Relaxed crystal structures

Li2CrVO4 (C2/m), relaxed in r2SCAN+U:
{"group": "C2/m", "cell": {"a": 9.76, "b": 2.914, "c": 5.042, "beta": 99.41}, "sites": [["Li", "4i", 0.2511, 0, 0.7586], ["Cr", "2a", 0, 0, 0], ["V", "2d", 0, 0.5, 0.5], ["O", "4i", 0.1142, 0, 0.3703], ["O", "4i", 0.3852, 0, 0.1223]]}

Cu2AlCrO4 (P-3m1), relaxed in r2SCAN+U:
{"group": "P-3m1", "cell": {"a": 2.9, "c": 11.387}, "sites": [["Cr", "1a", 0, 0, 0], ["Al", "1b", 0, 0, 0.5], ["Cu", "2d", "1/3", "2/3", 0.2533], ["O", "2d", "1/3", "2/3", 0.0918], ["O", "2d", "1/3", "2/3", 0.4167]]}

Ag2AlCrO4 (P-3m1), relaxed in r2SCAN+U:
{"group": "P-3m1", "cell": {"a": 2.926, "c": 12.368}, "sites": [["Cr", "1a", 0, 0, 0], ["Al", "1b", 0, 0, 0.5], ["Ag", "2d", "1/3", "2/3", 0.253], ["O", "2d", "1/3", "2/3", 0.0833], ["O", "2d", "1/3", "2/3", 0.4238]]}

Au2AlCrO4 (P-3m1), relaxed in r2SCAN+U:
{"group": "P-3m1", "cell": {"a": 2.948, "c": 12.281}, "sites": [["Cr", "1a", 0, 0, 0], ["Al", "1b", 0, 0, 0.5], ["Au", "2d", "1/3", "2/3", 0.2525], ["O", "2d", "1/3", "2/3", 0.0827], ["O", "2d", "1/3", "2/3", 0.4243]]}

Ag2CoCrO4 (P-3m1), relaxed in r2SCAN+U:
{"group": "P-3m1", "cell": {"a": 2.921, "c": 12.348}, "sites": [["Cr", "1a", 0, 0, 0], ["Co", "1b", 0, 0, 0.5], ["Ag", "2d", "1/3", "2/3", 0.254], ["O", "2d", "1/3", "2/3", 0.0837], ["O", "2d", "1/3", "2/3", 0.4238]]}
